Relaxed structures: amorphous Zr69Mg31 oxide

A learned potential made each cell by melting and quenching, and DFT then relaxed it at 0 K.

A cell of the glass, with its volume free (Mg12O64Zr26), relaxed in r2SCAN+rVV10:
102
Lattice="10.6965 0 0 0 10.6965 0 0 0 10.6965" pbc="T T T"
O 6.866 5.892 0.048
O 5.874 8.498 0.062
Zr 5.489 2.448 0.174
Zr 7.192 10.389 0.415
O 0.781 10.095 0.529
O 9.768 2.965 0.579
O 3.139 9.446 0.577
O 1.447 1.868 0.751
O 2.234 4.373 0.808
O 8.478 8.728 0.768
O 4.031 6.645 0.942
O 9.125 0.445 0.954
O 6.849 1.563 1.345
O 4.089 1.504 1.406
O 5.201 4.025 1.401
Zr 1.971 6.257 1.436
Zr 4.488 8.487 1.734
Zr 2.303 0.368 1.803
Zr 10.065 9.398 1.878
O 8.09 4.37 1.964
O 0.258 7.617 1.989
Mg 8.548 2.217 2.1
Mg 0.614 3.114 2.105
Mg 3.428 3.378 2.062
Zr 6.423 5.569 2.084
O 6.201 9.777 2.166
Mg 9.568 6.049 2.483
O 7.907 7.013 2.645
O 0.597 5.073 2.701
Mg 5.137 0.604 2.893
O 2.876 7.295 3.119
O 3.568 9.898 3.1
O 2.282 2.106 3.239
O 5.461 7.268 3.245
O 0.854 10.236 3.217
O 10.041 2.154 3.393
O 8.83 9.885 3.592
O 3.131 4.544 3.672
Zr 7.235 8.586 3.683
O 6.124 4.908 4.08
Zr 1.822 8.717 4.155
O 4.886 1.812 4.418
O 7.62 2.01 4.372
O 9.323 5.291 4.45
Zr 4.262 5.975 4.508
O 0.256 7.445 4.576
Zr 0.825 5.362 4.731
O 5.888 9.852 4.705
Zr 9.554 0.924 4.864
Zr 3.135 2.749 4.981
Zr 7.861 4.085 4.965
O 2.417 6.4 5.543
O 7.76 7.732 5.512
Zr 6.279 0.893 5.632
O 1.32 3.656 5.652
O 2.524 9.441 5.813
Mg 4.446 9.157 5.878
O 4.181 4.349 6.116
Zr 9.675 7.514 6.11
O 4.716 7.211 6.152
O 10.091 9.483 6.176
O 0.176 1.318 6.33
O 8.954 3.098 6.407
O 8.103 0.506 6.46
O 3.071 1.552 6.613
O 6.935 4.904 6.707
O 10.524 5.706 6.685
Mg 6.552 6.84 6.719
Mg 1.574 0.107 7.009
O 5.94 2.182 7.215
O 5.289 10.293 7.205
Zr 0.132 3.291 7.286
Zr 2.981 6.564 7.548
Zr 5.363 4.12 7.73
Mg 7.851 2.389 7.918
O 1.293 7.679 7.928
Zr 9.172 10.156 7.915
Zr 4.23 1.047 8.215
O 9.28 7.684 8.231
O 1.691 4.969 8.35
O 6.435 7.352 8.516
O 4.325 5.473 8.69
O 2.765 10.562 8.676
O 0.989 2.349 8.84
O 9.665 4.326 8.775
O 3.732 8.054 8.819
Mg 5.572 9.16 8.839
O 0.282 10.181 8.794
O 9.057 1.285 8.887
Zr 0.083 6.182 8.851
O 4.129 2.854 9.24
O 7.652 9.606 9.166
O 6.914 3.399 9.46
Zr 1.934 8.956 9.599
Mg 2.286 3.591 9.709
O 5.615 0.538 9.837
Mg 5.038 6.751 9.939
Zr 7.892 7.545 9.915
Zr 10.632 1.177 10.253
O 1.38 7.013 10.351
Zr 8.516 4.33 10.477
O 9.443 6.175 10.532

A cell of the glass, with its volume free (Mg11O63Zr26), relaxed in r2SCAN+rVV10:
100
Lattice="10.5985 0 0 0 10.5985 0 0 0 10.5985" pbc="T T T"
O 7.247 5.113 0.1
O 6.25 9.848 0.179
O 0.375 0.441 0.281
Mg 4.989 8.139 0.268
Zr 2.468 1.284 0.363
Zr 0.442 4.013 0.408
O 4.239 6.308 0.741
O 0.839 7.809 0.804
Mg 5.515 4.974 0.936
O 9.694 5.636 0.91
O 8.868 8.389 1.12
O 6.718 2.647 1.229
O 4.472 0.932 1.382
O 1.718 5.336 1.471
O 8.764 0.339 1.648
O 9.539 2.966 1.555
Zr 0.151 9.638 1.649
O 1.744 2.732 1.736
O 2.342 10.099 1.769
O 4.393 3.709 1.887
Zr 8.169 4.574 1.92
Zr 7.336 9.504 1.859
O 5.3 8.559 2.195
Mg 0.271 6.524 2.374
O 6.51 5.781 2.516
Zr 5.618 2.359 2.926
Zr 2.973 4.617 2.89
Zr 4.03 10.143 2.89
Mg 9.035 1.726 3.135
O 6.332 0.338 3.191
O 0.397 0.304 3.278
O 9.397 5.44 3.427
O 10.196 8.216 3.391
Mg 1.469 1.921 3.513
O 3.666 6.458 3.45
O 7.422 3.206 3.733
O 3.653 1.37 3.799
Zr 5.578 7.12 3.798
O 7.389 8.505 3.862
O 1.306 5.904 4.021
O 4.957 3.763 4.373
O 10.215 2.649 4.48
O 2.227 3.511 4.526
Zr 8.813 7.025 4.602
O 8.772 0.44 4.694
O 4.723 9.206 4.682
O 1.988 8.835 4.795
Zr 0.171 9.631 4.828
O 7.005 6.2 4.993
Zr 0.251 4.486 5.144
Zr 6.969 10.166 5.181
Zr 2.622 7.009 5.276
Zr 6.602 4.283 5.596
O 5.582 0.975 5.74
Zr 3.781 2.512 5.653
O 4.578 6.489 5.72
O 9.431 5.64 5.977
O 9.6 8.364 6.056
Zr 9.384 1.757 6.336
O 0.368 0.27 6.428
O 2.879 0.803 6.404
O 1.427 5.93 6.561
Zr 4.308 10.004 6.638
O 7.895 3.113 6.772
O 5.256 3.278 6.787
O 6.174 8.882 6.783
O 0.255 3.22 6.883
O 7.912 0.219 7.024
O 3.343 8.296 7.199
Mg 10.32 6.808 7.289
O 2.8 3.17 7.387
Mg 6.492 1.783 7.505
O 6.454 5.433 7.484
Zr 4.989 6.818 7.737
Mg 9.838 9.722 7.8
Zr 1.469 1.615 7.869
Mg 1.772 4.687 8.014
O 5.265 0.325 8.344
O 10.025 1.118 8.418
Mg 4.392 3.654 8.546
O 0.438 8.181 8.552
O 3.64 5.568 8.684
O 9.019 6.175 8.663
Mg 2.156 9.005 8.675
Zr 6.903 9.569 8.699
Zr 7.8 4.557 8.877
O 2.297 0.268 9.085
O 6.233 3.113 9.127
O 5.967 7.779 9.187
O 8.71 8.952 9.174
O 7.568 0.943 9.51
O 0.958 5.512 9.572
O 1.312 2.701 9.706
O 9.31 3.437 9.663
O 3.91 2.334 9.946
O 3.266 8.325 10.012
Zr 9.751 7.356 10.099
Zr 9.27 1.508 10.333
Zr 5.719 1.5 10.375
Zr 2.524 6.589 10.478

A cell of the glass, with its volume free (Mg12O64Zr26), relaxed in r2SCAN+rVV10:
102
Lattice="10.6762 0 0 0 10.6762 0 0 0 10.6762" pbc="T T T"
O 6.119 0.211 0.139
Mg 9.783 9.702 0.142
Zr 10.422 6.137 0.243
O 3.382 10.528 0.268
O 6.673 5.354 0.355
Zr 4.934 4.203 0.593
O 1.875 5.423 0.61
O 3.336 2.79 0.696
Zr 7.223 7.264 0.85
O 10.29 4.28 1.047
O 0.8 10.516 0.972
Mg 4.566 1.224 1.082
Zr 9.26 2.257 1.222
Zr 1.526 3.426 1.235
O 0.266 7.977 1.194
Zr 2.17 9.019 1.227
O 8.388 8.939 1.281
O 5.878 2.682 1.412
O 5.574 8.501 1.384
O 8.931 6.392 1.927
Mg 6.895 10.166 1.96
O 4.416 5.232 2.241
O 8.058 1.058 2.365
O 0.323 2.177 2.474
O 2.676 7.459 2.478
O 8.224 3.48 2.643
Mg 4.649 7.183 2.588
O 5.314 0.469 2.887
Zr 9.485 8.208 2.935
Mg 0.981 0.422 3.026
Mg 1.535 5.812 2.969
O 6.625 6.841 3.058
O 2.172 3.885 3.195
O 2.596 9.932 3.153
Zr 6.585 2.271 3.283
Zr 8.049 5.215 3.576
O 7.779 9.433 3.708
O 10.32 9.915 3.735
O 10.4 4.886 3.811
O 0.47 7.31 3.894
O 4.407 2.475 3.963
O 6.264 4.263 4.14
Zr 4.168 4.424 4.178
Zr 3.915 0.552 4.488
Zr 0.596 3.105 4.482
O 4.441 7.788 4.537
Zr 2.334 8.058 4.461
O 2.697 5.907 4.646
O 8.658 7.081 4.572
O 1.876 1.406 4.805
Zr 6.591 8.192 4.766
O 9.742 1.899 5.022
Zr 8.964 10.611 5.076
O 7.229 1.475 5.249
O 5.348 9.902 5.349
O 8.617 4.605 5.618
Zr 10.306 6.118 5.552
O 2.713 9.644 5.864
O 0.754 4.321 6.221
O 1.263 7.296 6.32
O 7.762 9.287 6.296
O 4.454 1.456 6.443
O 4.249 4.445 6.395
Zr 8.296 2.819 6.458
O 10.345 10.201 6.537
Mg 2.459 5.559 6.579
O 5.999 7.517 6.64
Mg 1.504 0.435 6.68
Mg 6.178 0.362 6.681
Zr 4.297 8.686 6.792
O 9.497 7.118 7.167
O 9.886 2.223 7.62
Mg 5.281 5.791 7.585
O 3.568 6.983 7.695
Zr 3.931 2.832 7.768
O 7.634 0.821 7.857
Zr 0.339 8.445 7.868
O 2.148 1.888 7.976
O 7.143 5.955 8.04
Zr 7.795 7.904 7.983
O 7.241 3.375 8.083
O 5.005 9.873 8.175
Mg 9.511 0.356 8.322
O 2.292 4.566 8.342
Zr 0.624 3.378 8.426
O 1.23 10.092 8.616
O 9.327 9.111 8.905
O 10.031 4.761 9.152
O 5.081 2.33 9.313
O 0.917 7.084 9.3
Zr 7.984 4.834 9.414
O 4.536 5.127 9.457
Zr 7.043 1.632 9.575
Zr 2.799 6.243 9.553
O 6.543 8.109 9.66
Mg 1.823 0.725 9.959
O 8.694 6.758 10.033
Zr 4.985 9.318 10.184
O 8.981 0.806 10.325
O 0.753 2.397 10.258
O 7.991 3.114 10.545
O 3.372 7.972 10.481

A cell of the glass, with its volume free (Mg12O64Zr26), relaxed in r2SCAN+rVV10:
102
Lattice="10.7922 0 0 0 10.7922 0 0 0 10.7922" pbc="T T T"
O 8.361 5.579 0.074
O 4.347 10.284 0.163
Mg 9.752 8.944 0.369
O 6.21 7.769 0.468
Zr 0.475 1.346 0.587
O 2.893 8.032 0.683
O 2.068 0.042 0.841
O 4.767 3.37 0.891
Zr 3.787 1.412 0.956
Zr 6.701 4.512 1.036
Zr 8.181 1.636 1.071
O 0.071 7.388 1.081
O 9.713 10.702 1.354
O 2.151 2.675 1.481
Mg 9.247 6.338 1.709
O 8.488 8.266 1.832
O 10.105 2.449 1.922
O 1.671 5.497 1.882
Mg 3.48 9.437 2.019
Zr 3.425 4.52 2.104
O 5.165 5.616 2.146
O 7.313 3.065 2.44
Mg 0.463 3.948 2.411
O 7.549 5.702 2.563
Zr 6.696 7.544 2.582
O 4.39 0.576 2.702
O 7.456 0.516 2.816
Zr 1.085 7.232 3.036
O 5.079 8.739 2.961
O 10.311 5.569 3.151
Zr 9.09 9.868 3.183
O 2.544 8.521 3.526
O 10.747 8.908 3.571
O 4.205 3.326 3.654
O 3.334 5.71 4.03
O 1.542 0.666 4.117
O 7.504 8.879 4.078
Mg 3.36 1.42 4.216
Zr 7.9 2.157 4.225
Zr 5.599 4.832 4.232
Zr 5.775 10.309 4.161
O 1.205 3.688 4.312
Mg 4.029 7.622 4.546
O 9.437 0.674 4.591
O 5.934 6.786 4.551
O 9.495 3.283 4.791
Mg 1.455 9.617 4.779
Zr 0.295 1.888 4.97
O 0.852 6.851 4.997
Zr 10.29 5.206 5.141
O 4.07 10.621 5.241
O 6.821 3.571 5.337
O 8.65 6.194 5.346
O 6.731 0.919 5.369
Zr 2.742 4.365 5.652
O 3.156 2.403 5.922
O 5.841 9.004 5.922
O 4.673 4.728 6.021
Zr 7.337 7.521 6.028
Mg 5.2 2.742 6.383
O 3.303 8.112 6.366
O 0.685 9.15 6.61
O 1.174 5.226 6.748
O 8.422 8.981 6.766
Mg 7.829 0.1 6.867
O 0.761 2.012 6.9
Zr 1.558 7.371 6.982
Mg 7.536 4.149 7.248
Zr 4.529 9.855 7.195
O 4.741 1.193 7.505
O 9.481 3.98 7.553
O 9.648 0.28 7.694
O 7.238 6.234 7.672
O 7.827 1.987 7.776
Zr 2.644 1.78 7.963
O 10.415 7.109 8.038
O 2.992 3.827 8.085
Zr 10.009 9.115 8.061
O 5.819 3.556 8.197
O 2.766 10.461 8.246
Mg 10.686 5.209 8.304
O 6.415 10.407 8.318
Zr 9.979 2.11 8.353
Zr 6.317 1.675 8.999
O 2.1 7.477 9.033
O 4.721 8.511 9.051
O 1.123 1.825 9.459
Zr 4.323 4.061 9.536
Zr 7.437 6.717 9.605
O 4.06 2.002 9.738
O 8.288 8.605 9.691
O 0.35 9.534 9.827
Zr 2.435 9.406 9.969
O 0.405 4.865 10.081
O 5.782 5.541 10.095
Zr 6.134 9.526 10.161
O 9.511 1.68 10.274
O 7.196 2.977 10.561
Mg 4.431 7.041 10.606
O 3.294 5.391 10.736
Zr 1.431 6.337 10.692
O 6.808 0.527 10.782

A cell of the glass, with its volume free (Mg11O63Zr26), relaxed in r2SCAN+rVV10:
100
Lattice="10.8002 0 0 0 10.8002 0 0 0 10.8002" pbc="T T T"
O 4.712 3.111 0.019
Mg 9.579 8.434 0.008
O 0.045 1.438 0.231
Zr 0.407 5.352 0.191
O 0.823 9.131 0.296
O 5.568 10.638 0.338
Zr 4.191 1.335 0.648
Zr 7.252 5.996 0.665
Zr 3.641 4.721 0.884
O 2.323 6.306 0.974
Zr 8.711 1.179 1.1
Mg 5.123 8.775 1.057
O 2.237 0.7 1.199
O 10.44 6.974 1.275
O 6.965 7.986 1.298
O 8.803 9.986 1.332
O 5.343 5.683 1.654
Zr 1.601 7.998 1.798
Zr 0.984 2.385 1.856
O 3.011 3.143 1.967
O 3.389 8.943 2.017
O 7.159 2.038 2.137
O 0.442 4.399 2.114
O 8.307 5.178 2.171
O 4.464 0.827 2.618
O 9.897 1.982 2.589
Zr 7.889 8.894 2.891
Zr 10.06 5.809 3.109
O 1.029 9.537 3.159
Zr 2.736 10.674 3.182
Mg 7.992 3.626 3.556
O 1.732 1.645 3.697
O 3.391 5.239 3.654
Zr 5.314 5.952 3.742
O 1.025 6.899 3.719
O 9.257 7.639 3.72
Zr 6.087 1.362 3.821
O 6.274 7.72 3.775
O 6.573 10.15 3.771
Mg 3.036 3.285 3.996
O 9.242 10.17 4.301
Mg 9.777 1.29 4.405
O 9.422 4.628 4.579
O 6.599 4.798 4.616
O 7.858 1.89 4.684
O 4.75 2.642 4.736
Zr 10.709 8.781 4.72
O 3.634 9.834 4.795
Zr 2.366 6.099 5.276
O 4.322 7.034 5.292
Zr 5.458 8.886 5.289
Mg 7.769 10.634 5.608
O 10.501 2.501 5.704
O 2.18 3.982 5.72
O 5.84 0.465 5.852
O 1.655 8.17 5.906
O 0.769 10.682 5.984
O 7.209 8.789 6.224
O 0.513 5.974 6.374
Zr 10.074 4.405 6.482
Mg 6.917 5.13 6.533
O 9.873 8.409 6.559
Zr 2.613 9.846 6.63
O 3.099 1.014 6.655
Zr 1.31 2.022 6.665
Zr 4.848 2.098 6.692
O 8.681 0.459 7.164
O 8.687 5.832 7.273
O 6.343 3.429 7.37
O 2.829 6.39 7.445
O 4.464 9.056 7.37
Mg 10.286 10.312 7.58
O 6.235 6.609 7.697
Zr 0.623 7.587 7.782
O 0.726 3.535 7.942
Zr 8.128 7.909 7.889
O 3.701 3.269 8.001
O 8.995 3.359 7.955
Zr 7.706 1.827 8.124
Zr 4.506 7.116 8.427
O 1.713 9.246 8.387
O 0.573 0.976 8.462
O 5.75 1.196 8.463
Zr 2.364 4.636 8.492
O 9.917 8.725 8.883
O 7.09 9.271 8.925
Mg 8.542 4.969 9.112
Mg 5.357 3.875 9.156
O 0.803 6.151 9.164
Zr 5.356 10.119 9.181
Mg 10.342 2.548 9.388
O 4.065 5.442 9.601
O 3.378 0.352 9.736
O 8.419 1.581 9.951
O 8.43 6.851 9.965
O 4.621 8.286 10.011
O 6.87 4.68 10.063
Zr 1.439 10.766 10.11
O 9.807 4.168 10.397
O 1.918 3.986 10.457

A cell of the glass, with its volume free (Mg12O64Zr26), relaxed in r2SCAN+rVV10:
102
Lattice="10.6701 0 0 0 10.6701 0 0 0 10.6701" pbc="T T T"
O 8.174 0.069 0.074
Zr 2.314 2.026 0.261
Zr 5.83 4.203 0.25
Mg 0.221 4.472 0.456
Zr 1.035 7.589 0.604
O 4.604 5.831 0.791
O 7.693 8.008 0.798
Mg 9.939 1.831 0.886
O 1.732 5.723 0.971
Mg 3.835 9.966 1.054
Zr 6.775 1.239 1.326
O 3.737 3.401 1.275
Mg 8.846 6.34 1.33
Zr 9.209 9.432 1.507
O 0.846 2.928 1.647
O 7.135 5.432 1.75
Zr 5.874 7.222 1.838
O 2.221 8.736 1.824
O 2.831 0.87 1.907
O 6.126 3.154 2.098
O 8.496 2.226 2.191
Zr 3.167 5.127 2.207
O 10.158 7.646 2.177
O 10.284 0.218 2.377
O 9.852 4.862 2.421
O 4.755 8.869 2.473
O 5.409 0.648 2.596
O 7.75 10.357 2.624
Mg 1.442 10.558 2.847
Mg 4.179 2.173 2.855
Zr 7.894 3.979 3.057
O 4.461 6.387 3.167
O 1.943 6.463 3.519
O 6.894 7.885 3.466
Zr 0.744 3.175 3.659
Zr 3.259 8.11 3.712
Mg 8.847 0.899 3.843
O 2.74 3.91 3.825
Zr 6.182 9.843 3.875
Zr 10.527 6.424 4.042
O 8.598 5.572 4.487
O 1.811 9.505 4.51
O 1.387 1.462 4.593
O 9.639 2.622 4.621
O 4.32 1.726 4.761
O 7.013 3.589 4.876
O 9.535 7.988 4.876
O 4.333 9.646 4.882
O 6.998 0.796 5.015
O 0.581 4.713 5
Mg 7.708 7.306 5.168
O 3.738 7.155 5.538
O 9.563 10.584 5.519
Zr 2.639 5.413 5.554
Zr 3.011 0.47 5.665
O 1.066 7.072 5.816
O 6.719 8.906 5.843
Zr 0.294 8.998 5.921
Zr 5.882 2.24 6.039
Zr 8.452 4.485 6.235
Zr 10.571 1.579 6.333
O 4.296 4.226 6.45
Zr 4.896 8.492 6.69
Mg 7.838 10.351 6.676
O 1.206 0.064 6.936
O 7.451 6.139 6.888
O 4.061 1.623 7.185
O 1.409 2.696 7.201
O 3.468 9.79 7.248
O 9.412 2.992 7.263
O 6.977 3.576 7.479
O 2.203 5.308 7.537
O 6.766 1.063 7.646
Mg 5.785 5.175 7.679
O 9.904 5.496 7.708
Mg 0.912 6.739 7.847
O 0.095 8.548 7.871
O 4.886 6.923 7.962
O 9.573 0.647 8.148
Zr 3.133 3.454 8.096
O 5.679 9.478 8.336
Mg 0.162 3.796 8.436
O 8.07 8.413 8.643
Zr 4.342 0.319 8.789
Zr 8.155 2.194 8.761
Zr 8.528 6.508 8.85
Zr 0.601 10.295 8.999
O 4.53 4.659 9.232
O 2.091 7.432 9.509
O 3.841 2.166 9.596
Zr 3.943 6.639 9.646
O 1.662 3.696 9.726
O 7.029 5.479 9.69
O 2.698 10.457 9.856
O 9.511 3.204 10.009
Zr 6.808 9.234 9.97
O 0.57 1.118 10.323
O 6.757 2.52 10.27
O 9.987 6.268 10.394
O 5.458 0.09 10.647
O 5.114 8.088 10.626
O 10.548 9.159 10.601
